Relaxed structures from a DFT study of a vacancy of N next to interstitial H in AlN (P63mc)

They can include metastable forms, forms that only their symmetry keeps from distorting, and reference structures, such as a clean host or a free molecule. Many lattices were held, and may come from another functional. Learned potentials proposed many of the starting structures, and made any amorphous part.

A supercell with the defect (80 Al, 1 H and 79 N atoms), relaxed in r2SCAN:
160
Lattice="-12.4285 0 0 6.2142 -5.3817 9.9579 -1.5536 13.4542 0" pbc="T T T"
Al -9.328 1.797 0
Al -10.873 4.49 -0.001
Al -7.773 4.488 0.001
Al -4.66 4.468 0.006
Al -1.557 4.47 0.004
Al -12.433 7.176 0
Al -9.321 7.182 0
Al -6.216 7.162 0.001
Al -3.105 7.164 0.003
Al -10.875 9.87 0.001
Al -7.759 9.876 -0.001
Al -1.564 9.871 0.005
Al -3.188 12.534 0.049
Al -12.439 12.56 0.004
Al -9.313 12.559 -0.001
Al -6.154 12.591 0
Al -3.165 1.732 0.05
H -2.812 0.168 0.375
N -10.867 -0.901 1.901
N -7.764 -0.895 1.9
N -4.649 -0.891 1.908
N -1.522 -0.925 1.949
N -9.331 1.792 1.899
N -6.221 1.796 1.9
N -0.024 1.779 1.859
N -10.879 4.479 1.898
N -7.772 4.484 1.901
N -4.665 4.489 1.905
N -1.555 4.489 1.901
N -9.322 7.175 1.901
N -6.216 7.172 1.901
N -3.107 7.172 1.902
N 0.002 7.174 1.9
N -10.871 9.866 1.902
N -7.763 9.868 1.901
N -4.658 9.861 1.898
N -1.548 9.859 1.904
N -3.116 1.834 1.95
Al -10.886 0.892 2.479
Al -7.772 0.897 2.49
Al -4.666 0.903 2.504
Al -1.569 0.888 2.497
Al -9.324 3.585 2.488
Al -6.217 3.589 2.494
Al -3.11 3.612 2.511
Al -0.009 3.579 2.477
Al -10.875 6.276 2.488
Al -7.77 6.278 2.491
Al -4.663 6.281 2.493
Al -1.551 6.28 2.49
Al -9.317 8.97 2.486
Al -6.212 8.967 2.487
Al -3.105 8.966 2.49
Al 0.006 8.966 2.49
Al -1.532 11.647 2.507
Al -10.867 11.66 2.489
Al -7.76 11.666 2.481
Al -4.657 11.654 2.502
N -9.316 -1.796 4.392
N -6.21 -1.788 4.385
N -3.105 -1.796 4.398
N 0.011 -1.797 4.402
N -7.769 0.898 4.391
N -4.664 0.903 4.4
N -1.554 0.898 4.395
N 1.549 0.896 4.383
N -9.319 3.585 4.387
N -6.216 3.591 4.395
N -3.107 3.601 4.407
N -0.003 3.58 4.379
N -7.77 6.28 4.393
N -4.661 6.281 4.394
N -1.551 6.279 4.389
N 1.557 6.277 4.39
N -9.315 8.972 4.389
N -6.209 8.967 4.387
N -3.104 8.967 4.388
N 0.007 8.969 4.391
Al -7.765 -0.897 4.979
Al -4.658 -0.893 4.98
Al -1.548 -0.899 4.978
Al 1.56 -0.899 4.985
Al -9.325 1.792 4.977
Al -6.218 1.797 4.984
Al -3.107 1.801 4.98
Al -0.002 1.791 4.982
Al -7.771 4.487 4.983
Al -4.663 4.49 4.989
Al -1.549 4.488 4.985
Al 1.553 4.476 4.969
Al -9.321 7.18 4.978
Al -6.215 7.175 4.981
Al -3.104 7.174 4.983
Al 0.002 7.174 4.977
Al -7.758 9.872 4.962
Al -4.656 9.864 4.979
Al -1.552 9.864 4.977
Al 1.561 9.864 4.978
N -6.19 -3.573 6.862
N -3.103 -3.587 6.877
N -0.006 -3.585 6.867
N 3.12 -3.597 6.889
N -7.769 -0.901 6.88
N -4.656 -0.89 6.879
N -1.552 -0.896 6.878
N 1.562 -0.904 6.886
N -6.218 1.797 6.884
N -3.106 1.799 6.881
N 0.002 1.787 6.88
N 3.107 1.789 6.877
N -7.773 4.492 6.886
N -4.663 4.487 6.886
N -1.548 4.487 6.884
N 1.554 4.47 6.861
N -9.323 7.189 6.889
N -6.218 7.174 6.883
N -3.105 7.174 6.883
N 0.003 7.175 6.871
Al -6.208 -1.782 7.461
Al -3.105 -1.792 7.466
Al 0 -1.795 7.467
Al 3.113 -1.806 7.481
Al -7.77 0.894 7.47
Al -4.659 0.904 7.469
Al -1.555 0.896 7.469
Al 1.556 0.891 7.472
Al -6.218 3.592 7.473
Al -3.105 3.593 7.471
Al 0.002 3.582 7.469
Al 3.105 3.582 7.468
Al -7.776 6.286 7.482
Al -4.661 6.28 7.474
Al -1.545 6.282 7.481
Al 1.55 6.262 7.453
Al -6.202 8.968 7.461
Al -3.106 8.97 7.469
Al -0.011 8.971 7.455
Al 3.146 8.991 7.458
N 1.485 -4.456 9.326
N 1.544 6.201 9.324
N -4.658 -4.487 9.358
N -1.572 -4.483 9.367
N -6.21 -1.785 9.359
N -3.11 -1.792 9.367
N -0.009 -1.786 9.368
N 3.114 -1.84 9.383
N -4.661 0.903 9.37
N -1.558 0.896 9.369
N 1.558 0.882 9.371
N 4.66 0.885 9.37
N -6.221 3.595 9.373
N -3.105 3.596 9.372
N -0.005 3.567 9.368
N 3.111 3.571 9.368
N -7.802 6.305 9.384
N -4.665 6.283 9.373
N -1.533 6.292 9.379
Al -6.223 -3.591 9.898
Al -0.03 -3.579 9.954
Al 1.549 4.451 9.953
